Relaxed structures from a DFT study of a Ga vacancy near the interface of Al2O3 on GaN(0001)

They can include metastable forms and reference structures, such as a clean host or a free molecule. Learned potentials proposed many of the starting structures, and made any amorphous part.

A periodic cell (Al52Ga74H4N75O79, charge +2, net moment 1 μB), relaxed in r2SCAN:
284
Lattice="11.4785 0 0 -0.4415 11.47 0 -0.3313 -0.3754 23.6772" pbc="T T T"
N 8.738 2.476 0.122
N 2.521 4.047 0.09
N 7.867 5.526 0.081
N 0.804 10.121 0.051
N 6.542 0.188 0.243
N 0.338 1.715 0.198
N 10.952 4.817 0.151
N 4.739 6.296 0.206
N 6.977 8.573 0.188
N 3.902 9.383 0.218
N 1.671 7.102 0.303
N 10.063 7.857 0.336
N 9.163 10.902 0.315
Ga 5.166 1.51 0.663
Ga 2.163 2.23 0.687
Ga 7.355 3.761 0.677
Ga 2.548 10.662 0.744
Ga 10.471 3.032 0.763
Ga 4.311 4.491 0.757
Ga 1.221 5.277 0.818
Ga 9.579 6.033 0.831
Ga 6.553 6.77 0.792
Ga 3.469 7.597 0.848
Ga 5.674 9.845 0.834
Ga 10.979 11.365 0.799
Ga 8.302 0.75 0.851
Ga 0.35 8.422 0.861
Ga 8.697 9.097 0.917
N 5.204 1.471 2.664
N 2.115 2.251 2.668
N 10.496 2.998 2.721
N 7.406 3.756 2.691
N 4.305 4.52 2.73
N 2.553 10.671 2.726
N 8.296 0.7 2.786
N 1.213 5.326 2.795
N 9.627 6.066 2.817
N 6.516 6.808 2.765
N 3.39 7.585 2.82
N 0.373 8.447 2.836
N 5.658 9.863 2.783
N 10.969 11.414 2.756
N 8.762 9.085 2.875
Ga 3.449 0.995 3.321
Ga 0.361 1.745 3.34
Ga 5.645 3.244 3.329
Ga 6.512 0.203 3.361
Ga 8.724 2.497 3.365
Ga 2.547 4.02 3.356
Ga 10.931 4.755 3.395
Ga 7.835 5.524 3.366
Ga 4.742 6.298 3.372
Ga 1.606 7.114 3.421
Ga 10.135 7.834 3.419
Ga 6.97 8.579 3.419
Ga 3.869 9.388 3.364
Ga 9.196 10.905 3.389
Ga 0.829 10.226 3.502
N 6.529 0.175 5.314
N 3.432 0.982 5.282
N 0.363 1.709 5.3
N 8.729 2.454 5.326
N 5.634 3.247 5.296
N 2.522 4.037 5.321
N 7.84 5.539 5.326
N 4.68 6.338 5.333
N 3.812 9.382 5.318
N 9.26 10.861 5.34
N 10.914 4.698 5.351
N 7.027 8.585 5.369
N 1.33 7.16 5.528
N 10.396 7.754 5.529
Ga 5.198 1.454 5.943
Ga 4.305 4.516 5.937
Ga 2.454 10.678 5.879
Ga -0.422 11.368 5.908
Ga 8.305 0.664 5.959
Ga 2.109 2.228 5.963
Ga 10.488 2.91 5.99
Ga 7.397 3.727 5.959
Ga 1.154 5.187 6.035
Ga 9.6 5.924 6.012
Ga 6.503 6.807 5.965
Ga 3.369 7.633 5.993
Ga 8.808 9.116 6.018
Ga 5.634 9.876 5.957
N 0.224 7.879 6.141
N 0.284 8.113 7.56
N 2.501 10.591 7.836
N 8.29 0.631 7.902
N 5.165 1.421 7.883
N 2.088 2.172 7.915
N 10.505 2.899 7.941
N 7.399 3.703 7.904
N 4.3 4.489 7.872
N 9.577 5.945 7.93
N 6.521 6.791 7.899
N 3.399 7.552 7.903
N 8.757 9.057 7.928
N 5.615 9.857 7.891
N -0.51 11.321 7.87
N 1.189 5.191 7.97
Ga 5.618 3.203 8.511
Ga 4.755 6.272 8.499
Ga 1.68 6.969 8.532
Ga 10.001 7.713 8.545
Ga 6.95 8.593 8.522
Ga 3.847 9.351 8.52
Ga 0.788 10.074 8.524
Ga 6.503 0.179 8.555
Ga 3.413 0.904 8.556
Ga 0.348 1.63 8.614
Ga 8.721 2.412 8.553
Ga 2.575 3.932 8.558
Ga 10.879 4.682 8.616
Ga 7.799 5.485 8.579
Ga 9.194 10.856 8.563
N 5.616 3.225 10.43
N 4.762 6.297 10.409
N 6.973 8.646 10.441
N 3.839 9.355 10.445
N 6.477 0.229 10.492
N 3.385 0.887 10.503
N 8.731 2.418 10.482
N 2.592 3.945 10.5
N 7.794 5.508 10.527
N 1.671 7.004 10.491
N 10.07 7.721 10.477
N 0.78 9.951 10.474
N 9.214 10.858 10.493
N 0.337 1.59 10.597
N 10.862 4.704 10.565
Ga 1.213 5.184 11
Ga 7.38 3.686 11.056
Ga 4.368 4.531 11.081
Ga 6.49 6.849 11.084
Ga 3.472 7.571 11.067
Ga 8.764 9.084 11.07
Ga 5.615 9.908 11.067
Ga 8.27 0.634 11.182
Ga 5.128 1.491 11.167
Ga 2.113 2.175 11.188
Ga 10.467 2.881 11.158
Ga 0.322 8.196 11.234
Ga 2.52 10.575 11.178
Ga 9.521 5.989 11.278
Ga -0.518 11.226 11.267
H 8.32 0.532 12.71
O 1.117 5.019 12.825
O 6.564 7.393 12.831
O 4.749 1.923 12.94
O 7.311 3.328 12.867
O 4.786 4.772 12.909
O 3.865 7.511 12.864
O 9.081 8.928 12.885
O 5.29 10.021 12.865
O 1.83 2.427 13.01
O -0.237 10.664 13.045
O 2.526 10.806 13.043
O 10.402 2.99 13.079
O 9.029 6.123 13.119
O 0.227 7.818 13.115
Al 8.127 7.666 13.66
Al 5.604 3.287 13.751
Al 0.526 3.576 13.788
Al 5.274 8.419 13.808
Al 8.728 2.902 13.896
Al 4.045 6.075 13.9
Al 0.858 6.369 13.934
Al 4.119 10.95 13.954
Al 10.563 9.172 14.064
Al 1.125 11.088 14.287
Al 2.878 2.356 14.469
O 8.674 1.326 14.739
O 2.449 6.185 14.744
O -0.265 5.226 14.826
O 6.963 8.641 14.837
Al 9.357 5.741 14.909
O 5.574 0.481 15.006
O 4.134 3.565 14.978
O 4.237 9.454 14.968
O 3.109 0.684 15.146
O 5.075 6.885 15.053
O 9.653 7.629 15.079
O 0.448 0.742 15.184
O 6.675 2.98 15.217
O 8.981 4.031 15.176
O 0.7 9.562 15.199
O 9.443 10.251 15.184
O 1.4 3.105 15.324
Al 10.166 0.505 15.372
Al 7.055 1.178 15.595
O 7.535 5.962 15.636
Al 7.964 9.655 15.926
Al 6.503 7.338 16.118
Al 7.464 4.238 16.276
Al 4.541 0.847 16.5
Al 2.457 6.516 16.485
Al 0.654 2.001 16.63
Al -0.126 5.128 16.638
O 7.283 11.108 16.568
Al 4.331 3.961 16.706
Al 4.088 9.188 16.662
O 10.347 1.51 16.811
O 0.753 6.614 16.819
O 2.629 8.228 16.842
Al 0.968 9.014 16.867
O 9.747 5.844 16.954
Al 9.612 7.626 17.019
O 7.968 8.286 17.066
O 6.174 1.456 17.21
O 3.821 2.362 17.267
O 5.913 4.537 17.342
O 3.208 5.21 17.401
O 5.343 8.08 17.35
O 10.747 8.925 17.424
O 0.081 3.619 17.501
O 3.999 10.775 17.474
O 8.506 3.843 17.768
Al 9.541 2.466 18.025
Al 7.155 0.372 18.086
O 1.536 1.41 18.117
O 1.545 9.838 18.456
Al 9.06 5.379 18.699
O 8.506 1.191 18.764
Al 3.281 2.322 18.95
O 9.691 7.232 19.003
Al 5.079 7.698 19.063
Al 10.277 9.334 19.104
Al 1.542 -0.025 19.185
Al 5.886 4.653 19.165
O 5.918 10.811 19.272
O -0.624 11.049 19.296
Al 0.314 3.501 19.381
O 2.144 3.689 19.384
Al 2.928 5.34 19.376
O 4.648 6.029 19.407
O 1.657 6.656 19.444
O 3.751 8.829 19.447
O 8.692 10.135 19.395
Al 4.105 10.667 19.375
O 10.568 2.227 19.485
O 10.701 4.981 19.463
O 3.399 0.613 19.615
Al 9.875 0.526 19.696
O 4.808 3.293 19.667
O 7.524 5.22 19.708
Al 1.941 8.459 19.652
Al -0.21 6.69 19.835
Al 7.119 9.702 19.891
O 6.496 8.11 19.963
O 0.102 8.526 20.092
O 1.582 -0.273 21.138
O 0.528 3.643 21.327
O 3.043 5.173 21.316
O 3.981 10.637 21.35
O 9.334 0.652 21.433
O 6.727 2.107 21.36
Al 5.234 2.968 21.539
O 2.035 8.651 21.486
O 3.409 2.311 21.573
O 8.957 3.881 21.604
O 5.801 4.798 21.572
Al 7.596 5.152 21.643
O 10.786 6.341 21.583
Al 3.166 0.478 21.666
O 7.245 9.774 21.666
O 8.028 6.936 21.758
O 4.836 7.662 21.783
O 10.036 9.279 21.787
Al 0.476 9.606 21.763
Al 8.344 2.152 21.905
Al 2.233 3.671 21.857
Al 10.605 4.542 21.928
Al 6.635 8.085 21.907
Al 4.473 5.92 22.011
Al 3.66 9.017 22.023
Al 9.635 7.546 22.174
Al 8.771 10.495 22.159
H 6.246 -0.225 22.898
H -0.019 1.313 22.853
H 1.329 6.763 22.959
N 3.094 0.54 23.66
N 5.262 2.894 23.669

A periodic cell (Al52Ga74H4N75O79, charge +2, net moment 1 μB), relaxed in r2SCAN:
284
Lattice="11.4785 0 0 -0.4415 11.47 0 -0.3313 -0.3754 23.6772" pbc="T T T"
N 0.798 10.1 0.016
N 8.739 2.459 0.118
N 2.527 4.004 0.082
N 10.95 4.784 0.121
N 7.856 5.496 0.056
N 6.537 0.173 0.24
N 0.339 1.687 0.197
N 4.749 6.264 0.179
N 1.698 7.05 0.217
N 6.963 8.551 0.16
N 3.906 9.367 0.192
N 10.033 7.827 0.275
N 9.154 10.889 0.287
Ga 5.158 1.487 0.673
Ga 2.162 2.197 0.697
Ga 7.351 3.737 0.674
Ga 4.312 4.466 0.749
Ga 0.347 8.351 0.719
Ga 2.548 10.63 0.721
Ga 8.298 0.735 0.842
Ga 10.474 3.006 0.759
Ga 1.223 5.237 0.775
Ga 9.573 5.998 0.781
Ga 6.553 6.748 0.772
Ga 3.487 7.574 0.797
Ga 5.673 9.829 0.819
Ga 10.966 11.336 0.774
Ga 8.683 9.084 0.866
N 5.18 1.441 2.68
N 2.111 2.21 2.685
N 10.51 2.962 2.725
N 7.399 3.735 2.692
N 4.301 4.496 2.726
N 1.223 5.277 2.744
N 6.525 6.789 2.748
N 0.362 8.328 2.652
N 2.539 10.617 2.717
N 10.964 11.359 2.743
N 8.292 0.69 2.778
N 9.622 6.02 2.762
N 3.426 7.569 2.759
N 8.745 9.082 2.813
N 5.663 9.851 2.769
Ga 3.425 0.937 3.339
Ga 5.638 3.22 3.332
Ga 1.647 7.072 3.288
Ga 10.107 7.81 3.275
Ga 0.794 10.067 3.299
Ga 6.51 0.189 3.362
Ga 0.36 1.683 3.353
Ga 8.727 2.484 3.364
Ga 2.544 3.988 3.356
Ga 10.942 4.736 3.369
Ga 7.843 5.507 3.357
Ga 4.752 6.277 3.354
Ga 6.974 8.564 3.4
Ga 3.885 9.362 3.353
Ga 9.18 10.887 3.379
N 6.519 0.184 5.315
N 3.371 0.89 5.312
N 0.36 1.603 5.323
N 8.742 2.47 5.325
N 5.63 3.238 5.302
N 2.495 4.048 5.328
N 10.941 4.717 5.33
N 7.894 5.572 5.321
N 4.692 6.332 5.32
N 1.38 7.321 5.316
N 10.463 7.913 5.313
N 3.898 9.362 5.312
N 0.698 9.702 5.321
N 9.189 10.88 5.333
N 7.058 8.581 5.352
N 0.352 8.312 5.569
Ga 5.172 1.438 5.949
Ga 4.296 4.517 5.932
Ga 8.283 0.688 5.965
Ga 2.088 2.21 5.983
Ga 10.512 2.912 5.983
Ga 7.418 3.753 5.952
Ga 1.154 5.302 6.015
Ga 9.683 6.015 5.984
Ga 6.521 6.811 5.956
Ga 3.382 7.637 5.972
Ga 8.835 9.116 5.992
Ga 5.684 9.87 5.96
Ga 2.554 10.557 5.992
Ga 10.929 11.299 6.015
N 8.307 0.655 7.911
N 5.165 1.44 7.888
N 2.09 2.217 7.932
N 10.533 2.93 7.936
N 7.426 3.75 7.894
N 4.303 4.521 7.866
N 9.647 6.06 7.911
N 6.524 6.818 7.889
N 3.348 7.589 7.897
N 8.845 9.058 7.92
N 5.652 9.867 7.899
N 2.495 10.589 7.917
N -0.48 11.298 7.948
N 1.196 5.333 7.957
Ga 8.74 2.447 8.547
Ga 5.632 3.238 8.499
Ga 2.563 4.008 8.549
Ga 4.737 6.309 8.491
Ga 7.009 8.604 8.519
Ga 6.515 0.2 8.559
Ga 3.406 0.929 8.584
Ga 0.363 1.639 8.641
Ga 10.905 4.735 8.596
Ga 7.846 5.545 8.559
Ga 1.569 7.16 8.624
Ga 10.174 7.798 8.642
Ga 3.876 9.362 8.552
Ga 9.205 10.87 8.599
Ga 0.784 9.973 8.668
N 5.632 3.259 10.416
N 4.779 6.331 10.402
N 7.007 8.669 10.438
N 6.491 0.251 10.495
N 3.397 0.923 10.526
N 8.743 2.45 10.473
N 2.595 3.984 10.497
N 7.823 5.539 10.509
N 3.862 9.378 10.475
N 9.226 10.884 10.528
N 0.348 1.624 10.62
N 10.878 4.737 10.551
N 1.692 7.04 10.589
N 10.09 7.752 10.573
N 0.807 10.005 10.611
Ga 7.394 3.721 11.046
Ga 1.224 5.22 11.022
Ga 4.379 4.562 11.068
Ga 6.515 6.871 11.073
Ga 3.493 7.592 11.1
Ga 8.78 9.111 11.116
Ga 5.646 9.924 11.066
Ga 8.28 0.67 11.183
Ga 5.149 1.525 11.163
Ga 2.126 2.215 11.208
Ga 10.476 2.919 11.152
Ga 2.551 10.614 11.223
Ga 9.538 6.011 11.296
Ga 0.347 8.239 11.33
Ga -0.508 11.271 11.324
H 8.317 0.598 12.713
O 1.094 5.038 12.843
O 6.597 7.396 12.827
O 4.788 1.947 12.926
O 7.319 3.369 12.862
O 4.783 4.786 12.899
O 3.891 7.511 12.89
O 9.086 8.965 12.932
O 5.341 9.999 12.872
O 1.832 2.462 13.036
O 10.392 3.006 13.075
O 9.041 6.13 13.136
O -0.241 10.71 13.103
O 2.563 10.835 13.092
O 0.232 7.856 13.202
Al 5.605 3.312 13.738
Al 8.15 7.674 13.678
Al 0.502 3.597 13.8
Al 5.306 8.386 13.814
Al 8.721 2.906 13.891
Al 4.039 6.065 13.919
Al 4.173 10.897 13.94
Al 0.847 6.377 13.968
Al 10.574 9.208 14.106
Al 1.14 11.147 14.326
Al 2.841 2.407 14.522
O 8.654 1.329 14.745
O -0.286 5.225 14.834
O 2.444 6.192 14.763
Al 9.346 5.734 14.923
O 6.971 8.625 14.855
O 5.535 0.482 15.003
O 4.12 3.608 14.979
O 4.26 9.426 14.971
O 5.094 6.86 15.058
O 9.647 7.626 15.106
O 3.044 0.747 15.209
O 0.419 0.79 15.186
O 6.657 2.982 15.212
O 8.978 4.018 15.187
O 0.711 9.629 15.242
O 9.443 10.252 15.231
Al 10.145 0.512 15.38
O 1.363 3.15 15.355
Al 7.026 1.178 15.588
O 7.539 5.95 15.651
Al 7.957 9.648 15.951
Al 6.506 7.322 16.132
Al 7.459 4.226 16.283
Al 4.501 0.849 16.494
Al 2.435 6.506 16.508
Al 0.626 1.994 16.641
Al -0.144 5.087 16.641
O 7.249 11.102 16.562
Al 4.334 3.973 16.712
Al 4.079 9.171 16.662
O 10.323 1.474 16.842
O 0.746 6.544 16.86
O 2.602 8.227 16.853
Al 0.976 9.081 16.894
O 9.739 5.83 16.972
Al 9.615 7.614 17.027
O 7.967 8.278 17.09
O 6.145 1.456 17.202
O 3.806 2.377 17.264
O 5.913 4.535 17.351
O 3.217 5.216 17.418
O 5.33 8.06 17.351
O 10.762 8.905 17.441
O 0.026 3.584 17.519
O 3.978 10.765 17.461
O 8.494 3.829 17.775
Al 9.532 2.459 18.038
Al 7.132 0.377 18.08
O 1.516 1.411 18.128
O 1.554 9.856 18.477
Al 9.054 5.363 18.703
O 8.481 1.187 18.77
Al 3.277 2.319 18.947
O 9.69 7.223 19.019
Al 5.068 7.68 19.063
Al 10.264 9.314 19.116
Al 1.528 -0.017 19.203
Al 5.882 4.637 19.174
O 5.899 10.803 19.257
O -0.634 11.03 19.308
Al 0.306 3.47 19.387
O 2.134 3.679 19.377
Al 2.921 5.326 19.375
O 4.644 6.013 19.428
O 3.746 8.817 19.44
O 8.678 10.128 19.381
Al 4.087 10.66 19.358
O 10.551 2.205 19.503
O 10.693 4.957 19.481
O 1.661 6.646 19.453
O 3.393 0.611 19.608
Al 1.941 8.449 19.648
Al 9.857 0.507 19.685
O 4.802 3.272 19.663
O 7.519 5.205 19.707
Al -0.202 6.672 19.825
O 6.489 8.1 19.947
Al 7.102 9.695 19.872
O 0.107 8.515 20.086
O 1.577 -0.27 21.137
O 0.529 3.61 21.324
O 3.031 5.149 21.314
O 3.978 10.63 21.336
O 9.323 0.636 21.424
O 6.721 2.076 21.36
Al 5.231 2.939 21.534
O 2.034 8.651 21.474
O 3.412 2.29 21.572
O 8.948 3.858 21.59
O 5.795 4.763 21.555
Al 7.587 5.125 21.634
O 10.784 6.325 21.57
O 7.228 9.76 21.649
Al 3.166 0.464 21.664
O 8.003 6.911 21.73
Al 0.469 9.599 21.736
O 4.825 7.641 21.761
O 10.017 9.263 21.75
Al 8.34 2.132 21.898
Al 2.233 3.642 21.852
Al 10.599 4.52 21.893
Al 6.621 8.068 21.882
Al 4.473 5.894 21.983
Al 3.662 9.007 21.999
Al 9.61 7.525 22.118
Al 8.755 10.479 22.135
H 6.236 -0.228 22.895
H -0.01 1.293 22.852
H 1.396 6.674 22.873
N 3.092 0.515 23.66
N 5.26 2.864 23.673

A periodic cell (Al52Ga74H4N75O79, charge +3), relaxed in r2SCAN:
284
Lattice="11.4785 0 0 -0.4415 11.47 0 -0.3313 -0.3754 23.6772" pbc="T T T"
N 0.802 10.115 0.047
N 8.733 2.466 0.122
N 2.52 4.034 0.078
N 10.945 4.804 0.138
N 7.859 5.515 0.079
N 6.537 0.178 0.244
N 0.335 1.705 0.192
N 4.736 6.287 0.205
N 6.971 8.565 0.19
N 3.898 9.373 0.215
N 1.67 7.089 0.293
N 10.054 7.847 0.337
N 9.159 10.895 0.314
Ga 5.162 1.5 0.656
Ga 2.16 2.22 0.675
Ga 7.349 3.749 0.668
Ga 4.308 4.48 0.745
Ga 2.547 10.654 0.732
Ga 8.297 0.741 0.847
Ga 10.468 3.021 0.751
Ga 1.216 5.259 0.793
Ga 9.573 6.016 0.81
Ga 6.548 6.761 0.783
Ga 3.468 7.588 0.836
Ga 0.347 8.409 0.83
Ga 5.668 9.837 0.829
Ga 10.974 11.357 0.788
Ga 8.689 9.092 0.908
N 5.2 1.457 2.664
N 2.112 2.236 2.664
N 10.494 2.981 2.715
N 7.401 3.741 2.688
N 4.302 4.509 2.724
N 2.55 10.659 2.723
N 8.294 0.685 2.787
N 1.207 5.303 2.778
N 9.621 6.042 2.803
N 6.511 6.799 2.761
N 3.385 7.574 2.819
N 0.37 8.43 2.811
N 5.65 9.852 2.784
N 10.965 11.402 2.752
N 8.758 9.074 2.877
Ga 3.446 0.983 3.317
Ga 0.36 1.733 3.335
Ga 5.641 3.231 3.318
Ga 2.547 4.004 3.336
Ga 7.827 5.509 3.346
Ga 6.509 0.192 3.356
Ga 8.721 2.485 3.355
Ga 10.927 4.737 3.375
Ga 4.739 6.285 3.358
Ga 1.6 7.09 3.369
Ga 10.129 7.81 3.359
Ga 6.962 8.569 3.409
Ga 3.862 9.378 3.358
Ga 9.195 10.895 3.384
Ga 0.824 10.207 3.454
N 6.531 0.167 5.313
N 3.429 0.965 5.285
N 0.365 1.694 5.302
N 8.728 2.445 5.321
N 5.63 3.235 5.29
N 2.53 4.018 5.309
N 10.913 4.686 5.34
N 7.826 5.526 5.313
N 4.683 6.327 5.326
N 3.794 9.378 5.321
N 9.273 10.85 5.344
N 7.013 8.58 5.364
N 1.297 7.148 5.488
N 10.43 7.727 5.487
Ga 5.196 1.444 5.937
Ga 4.308 4.507 5.931
Ga 2.424 10.669 5.882
Ga -0.397 11.344 5.909
Ga 8.307 0.658 5.956
Ga 2.112 2.211 5.959
Ga 10.486 2.889 5.981
Ga 7.389 3.71 5.951
Ga 1.158 5.127 6.027
Ga 9.57 5.868 6.002
Ga 6.501 6.801 5.959
Ga 3.401 7.627 5.99
Ga 8.769 9.132 6.017
Ga 5.622 9.876 5.954
N 0.178 7.691 6.142
N 0.243 7.947 7.428
N 8.299 0.635 7.901
N 5.178 1.429 7.879
N 2.092 2.178 7.918
N 10.503 2.914 7.934
N 7.404 3.708 7.896
N 4.304 4.495 7.867
N 9.573 5.95 7.913
N 6.525 6.797 7.893
N 3.408 7.562 7.896
N 8.756 9.07 7.922
N 5.613 9.862 7.889
N 2.509 10.605 7.854
N -0.507 11.336 7.888
N 1.192 5.193 7.955
Ga 5.627 3.212 8.51
Ga 4.765 6.272 8.501
Ga 1.715 6.957 8.53
Ga 9.961 7.718 8.545
Ga 6.943 8.598 8.525
Ga 3.853 9.36 8.534
Ga 6.512 0.183 8.555
Ga 3.441 0.937 8.568
Ga 0.343 1.673 8.628
Ga 8.72 2.418 8.555
Ga 2.587 3.936 8.562
Ga 10.878 4.693 8.616
Ga 7.792 5.486 8.581
Ga 9.196 10.868 8.581
Ga 0.849 10.307 8.691
N 5.623 3.237 10.425
N 4.768 6.307 10.407
N 6.981 8.655 10.44
N 6.486 0.236 10.488
N 3.392 0.9 10.512
N 8.736 2.429 10.48
N 2.596 3.96 10.499
N 7.801 5.52 10.523
N 1.672 7.021 10.475
N 10.079 7.738 10.465
N 3.844 9.367 10.454
N 9.223 10.871 10.506
N 0.341 1.609 10.608
N 10.865 4.72 10.558
N 0.793 9.992 10.552
Ga 1.216 5.197 11.002
Ga 7.386 3.697 11.061
Ga 4.376 4.539 11.085
Ga 6.497 6.858 11.091
Ga 3.481 7.581 11.073
Ga 8.767 9.097 11.081
Ga 5.627 9.918 11.074
Ga 8.272 0.649 11.189
Ga 5.145 1.502 11.169
Ga 2.122 2.191 11.204
Ga 10.467 2.901 11.168
Ga 0.325 8.205 11.242
Ga 2.555 10.594 11.228
Ga 9.526 6 11.285
Ga -0.533 11.263 11.329
H 8.323 0.546 12.716
O 1.113 5.037 12.821
O 6.576 7.406 12.833
O 4.772 1.916 12.935
O 7.317 3.335 12.866
O 4.794 4.774 12.908
O 3.874 7.518 12.864
O 9.093 8.937 12.887
O 5.296 10.032 12.867
O 1.836 2.446 13.019
O 10.403 3.004 13.081
O 9.041 6.133 13.118
O 0.235 7.83 13.109
O -0.24 10.692 13.084
O 2.535 10.812 13.073
Al 8.137 7.676 13.672
Al 5.607 3.285 13.755
Al 0.524 3.598 13.797
Al 5.284 8.43 13.816
Al 8.726 2.91 13.906
Al 4.058 6.081 13.898
Al 0.867 6.385 13.939
Al 4.134 10.963 13.967
Al 10.566 9.186 14.089
Al 1.134 11.093 14.333
Al 2.864 2.366 14.494
O 8.679 1.331 14.743
O 2.462 6.185 14.736
O -0.253 5.237 14.829
O 6.968 8.652 14.839
Al 9.366 5.749 14.917
O 5.577 0.497 15.017
O 4.138 3.564 14.978
O 4.253 9.465 14.973
O 5.083 6.893 15.052
O 9.65 7.639 15.08
O 0.457 0.744 15.226
O 3.108 0.692 15.159
O 6.686 2.987 15.215
O 8.985 4.043 15.178
O 0.697 9.548 15.207
O 9.443 10.264 15.198
O 1.394 3.116 15.328
Al 10.171 0.519 15.393
Al 7.061 1.188 15.606
O 7.544 5.976 15.639
Al 7.962 9.667 15.936
Al 6.506 7.347 16.125
Al 7.464 4.251 16.276
Al 4.544 0.858 16.512
Al 2.48 6.53 16.474
Al -0.101 5.164 16.644
O 7.281 11.12 16.578
Al 0.653 2.028 16.651
Al 4.327 3.966 16.708
Al 4.101 9.202 16.668
O 10.341 1.556 16.814
O 0.761 6.681 16.774
O 2.655 8.233 16.841
Al 0.96 8.952 16.866
O 9.763 5.853 16.956
Al 9.598 7.63 17.032
O 7.961 8.295 17.072
O 6.176 1.473 17.218
O 3.814 2.368 17.268
O 5.908 4.546 17.336
O 3.195 5.212 17.397
O 5.348 8.085 17.355
O 10.734 8.924 17.428
O 0.129 3.664 17.511
O 4.007 10.785 17.482
O 8.5 3.857 17.769
Al 9.508 2.468 18.041
Al 7.143 0.376 18.096
O 1.536 1.427 18.136
O 1.537 9.822 18.45
Al 9.057 5.383 18.707
O 8.495 1.189 18.777
Al 3.272 2.319 18.952
O 9.679 7.224 19.008
Al 5.076 7.697 19.065
Al 10.281 9.348 19.102
Al 1.546 -0.033 19.177
Al 5.881 4.652 19.16
O 5.917 10.807 19.279
O -0.624 11.059 19.287
Al 0.315 3.503 19.381
O 2.149 3.692 19.406
Al 2.92 5.345 19.377
O 4.641 6.027 19.405
O 1.641 6.655 19.431
O 8.696 10.138 19.408
Al 4.106 10.664 19.382
O 10.559 2.237 19.478
O 10.689 4.977 19.487
O 3.749 8.826 19.454
O 3.397 0.606 19.614
Al 9.877 0.53 19.7
O 4.809 3.287 19.663
O 7.515 5.219 19.709
Al 1.937 8.457 19.651
Al -0.221 6.692 19.845
Al 7.12 9.698 19.892
O 6.495 8.107 19.964
O 0.093 8.528 20.096
O 1.58 -0.283 21.134
O 0.522 3.631 21.327
O 3.032 5.181 21.318
O 9.339 0.652 21.437
O 6.721 2.092 21.361
O 3.979 10.633 21.353
Al 5.231 2.958 21.527
O 2.03 8.64 21.486
O 3.41 2.304 21.57
O 8.945 3.873 21.602
O 5.793 4.788 21.573
Al 7.587 5.144 21.636
O 10.784 6.342 21.592
Al 3.162 0.472 21.659
O 7.241 9.769 21.669
Al 2.231 3.665 21.836
O 8.021 6.928 21.761
O 4.834 7.655 21.784
O 10.032 9.274 21.794
Al 0.472 9.599 21.756
Al 8.338 2.145 21.902
Al 10.596 4.536 21.906
Al 6.631 8.08 21.902
Al 4.47 5.914 22.006
Al 3.657 9.01 22.014
Al 9.625 7.543 22.171
Al 8.767 10.491 22.155
H -0.022 1.304 22.847
H 6.243 -0.235 22.899
H 1.337 6.748 22.948
N 3.091 0.532 23.657
N 5.258 2.882 23.669
